Relaxed point defects in Sc6IrO12 (R-3)

Each is one defect in a periodic cell, named by the atoms that it adds and removes. Nearby atoms may have rearranged, and its site needn't be the most stable one. Unless it was free, the lattice is the bulk crystal's, which may come from another functional.

One interstitial H atom (HIrO12Sc6, net moment 2 μB), relaxed in r2SCAN with the lattice free:
20
Lattice="4.6126 2.603 2.841 0.1618 -5.3449 -5.8116 -4.6519 2.7399 -5.7452" pbc="T T T"
Sc -3.401 -0.93 -8.521
O -2.626 -2.792 -8.25
O -1.493 0.002 -7.693
H -1.151 -0.72 -7.112
O -0.54 -3.733 -6.865
Sc 0.925 -2.047 -5.706
Sc -2.242 0.434 -5.549
O -1.028 -1.397 -5.413
O -0.79 1.796 -5.334
O 1.104 -4.063 -4.867
O -0.933 4.078 -4.09
O 0.877 -1.771 -3.553
O -1.925 0.253 -3.482
O 1.111 1.534 -3.539
Sc 2.187 -0.231 -3.272
Sc -0.836 2.086 -3.13
O 0.574 3.768 -2.002
O 1.75 -0.241 -1.166
Sc 3.384 0.94 -0.418
Ir 0.051 0.008 -0.16

One Ir vacancy (Ir5O72Sc36, net moment 15 μB), relaxed in r2SCAN:
113
Lattice="0 -10.665 -2.9071 -9.2361 -5.3325 2.9071 -9.2361 -21.3299 -14.5356" pbc="T T T"
O -8.486 -28.312 -15.06
Sc -14.664 -32.562 -14.801
Sc -10.517 -28.346 -14.775
Sc -10.061 -24.669 -14.739
O -16.518 -32.151 -14
O -13.287 -30.792 -13.554
O -15.581 -29.056 -13.521
O -8.802 -23.379 -13.461
O -13.021 -27.965 -13.44
O -10.212 -27.961 -12.695
O -9.917 -25.249 -12.7
O -17.367 -30.557 -12.215
O -13.107 -25.669 -12.157
O -12.747 -22.457 -12.175
O -6.49 -23.809 -12.135
Sc -16.273 -32.293 -11.853
Sc -11.745 -24.215 -11.884
Sc -15.355 -25.609 -11.716
Sc -11.378 -21.012 -11.576
Sc -7.95 -19.584 -11.583
Sc -16.093 -29.131 -11.351
Sc -12.675 -27.551 -11.408
Sc -8.386 -23.308 -11.39
O -7.376 -21.508 -11.154
O -10.007 -19.571 -11.16
O -14.972 -30.863 -11.075
O -14.792 -27.549 -11.114
O -10.348 -22.827 -11.139
O -17.157 -25.139 -10.715
O -6.25 -18.41 -10.679
O -10.868 -26.482 -10.619
O -14.402 -22.458 -9.763
O -14.698 -25.302 -9.732
O -12.183 -24.197 -9.745
O -7.604 -16.216 -9.718
O -8.439 -23.055 -9.273
O -11.149 -21.094 -9.301
O -8.147 -19.761 -9.297
Sc -14.731 -27.347 -8.961
Sc -10.533 -22.998 -9.036
Sc -7.121 -21.526 -9.01
Sc -10.097 -19.331 -9.011
Sc -5.879 -15.066 -8.943
Ir -13.815 -23.962 -8.719
Ir -9.25 -16.017 -8.726
Sc -6.797 -18.365 -8.575
Sc -13.014 -20.664 -8.527
O -5.76 -20.162 -8.272
O -12.001 -18.827 -8.22
O -5.363 -16.946 -8.201
O -12.861 -22.691 -7.655
O -8.665 -17.506 -7.705
O -8.303 -14.703 -7.7
O -13.175 -25.419 -7.638
O -10.288 -22.572 -6.903
O -5.28 -11.827 -6.857
O -9.869 -19.812 -6.829
O -5.671 -14.622 -6.813
O -13.047 -20.431 -6.356
O -6.59 -18.453 -6.416
O -12.783 -17.076 -6.386
Sc -11.752 -18.895 -6.127
Sc -5.503 -16.693 -6.084
Ir -9.261 -21.35 -5.823
Ir -4.617 -13.308 -5.819
Sc -8.459 -18.037 -5.619
Sc -11.408 -15.659 -5.637
Sc -7.872 -14.261 -5.629
Sc -3.751 -9.939 -5.578
Sc -12.494 -22.302 -5.534
O -10.413 -17.516 -5.324
O -7.408 -16.216 -5.316
O -9.988 -14.217 -5.338
O -3.515 -11.999 -4.865
O -3.981 -14.761 -4.759
O -10.827 -21.156 -4.74
O -6.187 -13.125 -4.742
O -12.303 -18.88 -4.024
O -0.873 -11.793 -3.991
O -7.674 -10.881 -3.983
O -8.537 -17.749 -3.501
O -11.086 -15.749 -3.488
O -8.129 -14.476 -3.464
O -3.997 -9.665 -3.538
O -3.54 -6.432 -3.416
Sc -10.653 -17.719 -3.26
Sc -10.046 -13.914 -3.314
Sc -7.117 -16.311 -3.235
Sc -6.005 -9.705 -3.194
Sc -2.571 -8.35 -2.94
Sc -6.756 -13.059 -2.657
Sc -3.32 -11.489 -2.676
Sc -2.16 -5.098 -2.639
O -5.415 -11.53 -2.41
O -1.105 -6.94 -2.404
O -5.873 -14.954 -2.261
O -11.737 -13.557 -2.2
O -1.979 -10.129 -1.983
O -8.688 -12.297 -1.932
O -8.248 -9.432 -1.871
O -5.618 -9.201 -1.087
O -5.308 -6.429 -1.06
O -9.234 -16.116 -0.959
O -3.082 -7.985 -0.964
O -6.423 -13.005 -0.604
O -1.95 -5.133 -0.523
Ir -4.698 -7.927 0.021
Sc -7.984 -8.934 0.244
Sc -8.316 -12.606 0.265
Sc -3.851 -4.605 0.275
O -2.715 -2.792 0.492
O -10.09 -8.859 0.568
O -7.955 -5.864 1.91
